Relaxed structures from a DFT study of one HF molecule on free-standing graphene with a divacancy

They can include metastable forms, forms that only their symmetry keeps from distorting, and reference structures, such as a clean host or a free molecule. Many lattices were held, and may come from another functional. Learned potentials proposed many of the starting structures, and made any amorphous part.

A sheet (70 C, 1 F and 1 H atoms), relaxed in r2SCAN+rVV10:
72
Lattice="14.7365 0 0 -7.3683 12.7622 0 0 0 14" pbc="T T F"
C 1.771 0.018 4.091
C 4.295 0.301 4.092
C 6.751 0.348 4.092
C 9.196 0.386 4.091
C 11.64 0.451 4.089
C -0.869 1.542 4.089
C 1.692 1.475 4.091
C 4.237 1.711 4.092
C 6.705 1.772 4.092
C 9.141 1.801 4.091
C 11.541 1.846 4.09
C 0.433 2.202 4.09
C 2.956 2.321 4.091
C 5.467 2.464 4.092
C 7.92 2.503 4.092
C 10.348 2.534 4.091
C 12.798 2.457 4.089
C 0.534 3.719 4.09
C 3.001 3.786 4.091
C -1.885 3.87 4.09
C 5.478 3.889 4.092
C 7.93 3.931 4.092
C 10.38 3.946 4.091
C -0.636 4.524 4.091
C 1.78 4.491 4.091
C 4.241 4.57 4.091
C 6.709 4.635 4.092
C 11.632 4.606 4.091
C 9.161 4.653 4.092
C -3.072 6.019 4.092
C -0.597 5.965 4.091
C 1.839 5.956 4.091
C 4.293 6.03 4.091
C 6.74 6.075 4.092
C 9.187 6.07 4.092
C -1.816 6.692 4.092
C 0.63 6.687 4.091
C 3.077 6.732 4.091
C 10.443 6.743 4.092
C 5.532 6.806 4.091
C 7.968 6.796 4.092
C -1.79 8.109 4.092
C 0.662 8.126 4.091
C -4.262 8.156 4.092
C 3.13 8.192 4.091
C 8.006 8.238 4.092
C 5.591 8.271 4.091
C -3.009 8.816 4.093
C -0.559 8.831 4.092
C 1.892 8.873 4.091
C 9.256 8.892 4.092
C 4.369 8.976 4.091
C 6.836 9.043 4.091
C -2.977 10.228 4.093
C -5.427 10.305 4.092
C -0.549 10.259 4.092
C 1.904 10.298 4.091
C 4.415 10.441 4.091
C 6.938 10.561 4.091
C -4.17 10.916 4.092
C -1.771 10.961 4.092
C 0.665 10.99 4.092
C 3.133 11.051 4.091
C 8.239 11.22 4.091
C 5.678 11.287 4.09
C -4.269 12.311 4.092
C -1.825 12.376 4.092
C 0.62 12.414 4.092
C 3.075 12.461 4.09
C 5.599 12.744 4.089
F 13.748 0.173 9.242
H 6.851 12.494 9.911

A sheet (70 C, 1 F and 1 H atoms), relaxed in r2SCAN+rVV10:
72
Lattice="14.7365 0 0 -7.3683 12.7622 0 0 0 14" pbc="T T F"
F -6.723 11.987 5.964
C 8.024 10.852 6.707
C 6.791 10.32 7.049
C -5.489 10.26 7.053
C 9.224 8.854 7.244
C -4.271 10.98 7.244
C 5.617 11.163 7.175
C 6.761 0.357 7.347
C 9.212 0.373 7.345
C 11.672 0.408 7.336
C 7.973 6.749 7.342
C -4.285 8.149 7.322
C -1.828 8.14 7.327
C 0.628 8.147 7.342
C 3.094 8.181 7.327
C 5.538 8.187 7.322
C 7.984 8.168 7.27
C -3.054 8.85 7.294
C -0.597 8.854 7.332
C 1.859 8.875 7.329
C 4.328 8.925 7.294
C 6.767 8.895 7.254
C -3.054 10.273 7.286
C -0.594 10.278 7.335
C 1.868 10.294 7.325
C 4.36 10.377 7.26
C -1.822 10.986 7.334
C 0.633 10.994 7.335
C 3.103 11.027 7.306
C -1.828 12.403 7.342
C 0.622 12.415 7.34
C 3.083 12.437 7.324
C 5.589 12.616 7.282
C 4.314 0.346 7.398
C -0.76 1.619 7.383
C 4.286 1.763 7.428
C 6.739 1.778 7.373
C 9.18 1.786 7.367
C 11.598 1.813 7.37
C 3.046 2.454 7.444
C 5.511 2.484 7.399
C 7.958 2.493 7.377
C 10.397 2.507 7.38
C 12.852 2.453 7.382
C 0.562 3.799 7.423
C -1.86 3.877 7.397
C 3.049 3.874 7.404
C 5.508 3.901 7.394
C 7.96 3.914 7.386
C 10.413 3.922 7.392
C -0.628 4.565 7.395
C 1.805 4.553 7.409
C 4.276 4.604 7.388
C 6.737 4.62 7.386
C 9.19 4.626 7.388
C 11.652 4.602 7.392
C -3.071 6.02 7.377
C -0.611 6 7.373
C 1.832 5.994 7.379
C 4.29 6.033 7.372
C 6.744 6.043 7.367
C 9.2 6.04 7.371
C -1.835 6.72 7.359
C 0.613 6.717 7.363
C 3.068 6.738 7.36
C 10.44 6.733 7.367
C 5.52 6.759 7.362
C 0.514 2.317 7.47
C -4.273 12.391 7.463
C 1.826 1.703 7.565
C 1.922 0.335 7.734
H -6.341 12.569 8.036

A sheet (70 C, 1 F and 1 H atoms), relaxed in r2SCAN+rVV10:
72
Lattice="14.7365 0 0 -7.3683 12.7622 0 0 0 14" pbc="T T F"
C 1.748 0.02 5.575
C 4.273 0.302 5.581
C 6.728 0.349 5.581
C 9.174 0.387 5.58
C 11.617 0.451 5.577
C -0.889 1.547 5.57
C 1.67 1.483 5.565
C 4.215 1.712 5.576
C 6.683 1.773 5.58
C 9.119 1.802 5.58
C 11.519 1.846 5.578
C 0.411 2.208 5.566
C 2.933 2.325 5.571
C 5.444 2.465 5.577
C 7.897 2.503 5.58
C 10.326 2.535 5.579
C 12.776 2.459 5.574
C 0.512 3.724 5.568
C 2.979 3.789 5.569
C -1.907 3.872 5.574
C 5.456 3.89 5.574
C 7.907 3.931 5.577
C 10.358 3.946 5.578
C -0.658 4.527 5.572
C 1.758 4.494 5.569
C 4.218 4.572 5.571
C 6.686 4.636 5.574
C 11.61 4.607 5.576
C 9.139 4.654 5.577
C -3.094 6.02 5.576
C -0.62 5.968 5.573
C 1.817 5.959 5.57
C 4.271 6.032 5.57
C 6.718 6.075 5.572
C 9.164 6.071 5.575
C -1.839 6.694 5.575
C 0.608 6.69 5.572
C 3.055 6.733 5.57
C 10.42 6.744 5.575
C 5.509 6.807 5.57
C 7.946 6.797 5.572
C -1.813 8.11 5.577
C 0.639 8.128 5.575
C -4.284 8.157 5.575
C 3.107 8.193 5.571
C 7.983 8.238 5.57
C 5.567 8.271 5.569
C -3.031 8.817 5.577
C -0.582 8.833 5.578
C 1.869 8.875 5.574
C 9.233 8.893 5.573
C 4.346 8.977 5.57
C 6.813 9.043 5.568
C -2.999 10.228 5.579
C -5.449 10.305 5.57
C -0.572 10.26 5.58
C 1.881 10.299 5.577
C 4.391 10.441 5.573
C 6.912 10.558 5.568
C -4.193 10.917 5.577
C -1.794 10.962 5.582
C 0.642 10.991 5.58
C 3.11 11.052 5.576
C 8.214 11.215 5.564
C 5.654 11.286 5.571
C -4.29 12.31 5.581
C -1.848 12.377 5.582
C 0.598 12.415 5.581
C 3.053 12.461 5.579
C 5.575 12.742 5.573
H 1.1 0.045 7.575
F 0.724 0.066 8.435

A sheet (70 C, 1 F and 1 H atoms), relaxed in r2SCAN+rVV10:
72
Lattice="14.7365 0 0 -7.3683 12.7622 0 0 0 14" pbc="T T F"
C 1.759 0.024 5.582
C 4.284 0.305 5.586
C 6.739 0.352 5.586
C 9.184 0.39 5.586
C 11.628 0.454 5.583
C 1.681 1.486 5.572
C -0.878 1.55 5.576
C 4.226 1.715 5.582
C 6.694 1.776 5.585
C 9.13 1.805 5.586
C 11.53 1.849 5.584
C 0.422 2.211 5.573
C 2.944 2.328 5.577
C 5.455 2.468 5.582
C 7.908 2.507 5.585
C 10.337 2.538 5.585
C 12.787 2.462 5.581
C 0.523 3.727 5.575
C 2.99 3.792 5.576
C -1.896 3.875 5.58
C 5.466 3.893 5.579
C 7.918 3.934 5.583
C 10.369 3.95 5.584
C -0.647 4.53 5.578
C 1.769 4.497 5.575
C 4.229 4.575 5.577
C 6.697 4.639 5.58
C 11.621 4.611 5.582
C 9.15 4.657 5.583
C -3.083 6.024 5.581
C -0.609 5.971 5.579
C 1.827 5.962 5.577
C 4.281 6.035 5.576
C 6.729 6.079 5.578
C 9.175 6.074 5.581
C -1.828 6.697 5.581
C 0.619 6.693 5.579
C 3.066 6.737 5.577
C 10.431 6.747 5.581
C 5.52 6.81 5.577
C 7.956 6.8 5.579
C -1.802 8.114 5.582
C 0.65 8.131 5.581
C -4.273 8.16 5.581
C 3.118 8.196 5.578
C 7.994 8.242 5.577
C 5.578 8.274 5.576
C -3.021 8.821 5.583
C -0.571 8.836 5.583
C 1.88 8.878 5.581
C 9.244 8.896 5.579
C 4.357 8.98 5.578
C 6.824 9.046 5.575
C -2.989 10.232 5.584
C -5.438 10.308 5.577
C -0.561 10.263 5.585
C 1.891 10.302 5.583
C 4.402 10.444 5.58
C 6.923 10.561 5.575
C -4.182 10.92 5.582
C -1.783 10.965 5.586
C 0.653 10.994 5.585
C 3.121 11.055 5.583
C 8.225 11.218 5.572
C 5.665 11.289 5.578
C -4.28 12.314 5.586
C -1.837 12.38 5.587
C 0.608 12.418 5.586
C 3.063 12.464 5.585
C 5.585 12.745 5.579
H -6.312 12.754 7.571
F 0.681 0.058 8.428
